Relaxed structures: In0.375Ga0.625As/In0.5Ga0.5As on In0.5Ga0.5As(001)

Each layer is strained to the substrate's lattice, and an alloy is one quasirandom cell.

Bulk In0.375Ga0.625As, strained in its (001) plane (In0.375Ga0.625As), relaxed in r2SCAN+rVV10:
{"group": "Pm", "cell": {"a": 8.3, "b": 8.3, "c": 11.527, "beta": 90.0}, "sites": [["As", "1a", 0.2492, 0, 0.4376], ["As", "1a", 0.2629, 0, 0.933], ["As", "1a", 0.7382, 0, 0.9282], ["As", "1a", 0.7493, 0, 0.4218], ["As", "1b", 0.2499, 0.5, 0.9422], ["As", "1b", 0.2626, 0.5, 0.448], ["As", "1b", 0.7368, 0.5, 0.4322], ["As", "1b", 0.75, 0.5, 0.9375], ["As", "2c", 0.5021, 0.2624, 0.6947], ["As", "2c", 0.5106, 0.2499, 0.1756], ["As", "2c", 0.9887, 0.2628, 0.1855], ["As", "2c", 0.9991, 0.25, 0.7046], ["Ga", "1a", 0.5048, 0, 0.0567], ["Ga", "1b", 0.5041, 0.5, 0.058], ["Ga", "1b", 0.5046, 0.5, 0.5672], ["Ga", "1b", 0.9954, 0.5, 0.0593], ["Ga", "2c", 0.2546, 0.2541, 0.8176], ["Ga", "2c", 0.745, 0.2542, 0.3069], ["Ga", "2c", 0.7465, 0.2541, 0.8167], ["In", "1a", 0.5049, 0, 0.5664], ["In", "1a", 0.994, 0, 0.5668], ["In", "1a", 0.9967, 0, 0.0585], ["In", "1b", 0.9949, 0.5, 0.5672], ["In", "2c", 0.2541, 0.2547, 0.3081]]}

A superlattice of the two layers (48 As, 27 Ga and 21 In atoms), relaxed in r2SCAN:
96
Lattice="8.3 0 0 0 8.3 0 0 0 34.8875" pbc="T T T"
Ga 8.284 4.215 0.647
Ga 4.167 4.202 0.677
Ga 4.166 8.234 0.682
In 8.284 8.244 0.692
As 6.23 4.245 2.046
As 2.072 4.266 2.008
As 2.186 8.181 2.126
As 6.113 8.196 2.162
In 2.115 2.112 3.52
In 6.188 2.109 3.561
Ga 2.11 6.182 3.552
Ga 6.191 6.18 3.562
As 0.003 6.219 4.878
As 0.012 2.067 5.038
As 4.148 6.115 4.996
As 4.14 2.183 5.157
In 0.004 4.185 6.534
Ga 4.147 4.186 6.545
In 0.004 8.253 6.538
In 4.148 8.263 6.54
As 2.179 4.168 8.016
As 6.122 4.167 8.012
As 2.076 8.295 8.126
As 6.226 8.296 8.122
Ga 2.111 2.114 9.429
Ga 6.191 2.114 9.429
Ga 2.11 6.199 9.419
Ga 6.192 6.199 9.419
As 0.003 6.125 10.707
As 0.002 2.19 10.755
As 4.148 6.23 10.815
As 4.15 2.072 10.864
Ga 0.004 4.189 12.196
Ga 4.148 4.182 12.193
In 0.004 8.28 12.191
Ga 4.148 8.266 12.228
As 6.214 4.237 13.55
As 2.088 4.228 13.567
As 2.164 8.217 13.676
As 6.138 8.21 13.66
In 2.114 2.107 15.121
In 6.192 2.108 15.079
Ga 2.108 6.187 15.064
Ga 6.193 6.186 15.056
As 8.297 6.139 16.392
As 4.154 6.205 16.496
As 8.281 2.165 16.614
As 4.176 2.078 16.718
Ga 8.278 4.212 17.935
Ga 4.164 4.203 17.964
Ga 4.171 8.237 17.968
In 8.278 8.237 17.984
As 2.066 4.184 19.272
As 6.224 4.259 19.351
As 2.188 8.279 19.389
As 6.111 8.186 19.471
In 2.118 2.121 20.882
In 6.189 2.111 20.885
In 2.108 6.189 20.93
Ga 6.182 6.18 20.889
As 8.179 6.223 22.306
As 0.004 2.069 22.404
As 4.264 6.118 22.427
As 4.154 2.187 22.526
Ga 4.194 4.187 23.942
In 8.263 4.181 23.929
In 4.188 8.27 23.937
In 8.253 8.262 23.934
As 2.181 4.255 25.347
As 6.124 4.151 25.464
As 2.07 8.191 25.458
As 6.222 0.007 25.577
In 2.108 2.106 26.863
Ga 6.185 2.113 26.884
Ga 2.113 6.187 26.856
Ga 6.194 6.196 26.87
As 0.002 6.118 28.177
As 8.193 2.185 28.277
As 4.154 6.225 28.286
As 4.252 2.066 28.387
Ga 4.18 4.175 29.685
Ga 8.259 4.184 29.688
Ga 4.193 8.264 29.72
In 8.266 8.271 29.684
As 2.079 4.139 30.982
As 2.169 0.016 31.094
As 6.206 4.245 31.11
As 6.14 8.197 31.222
In 2.115 2.116 32.645
In 2.104 6.19 32.59
Ga 6.184 6.183 32.627
In 6.191 2.107 32.653
As 8.209 6.138 34.017
As 4.23 6.207 34.125
As 0.004 2.169 34.186
As 4.152 2.078 34.294
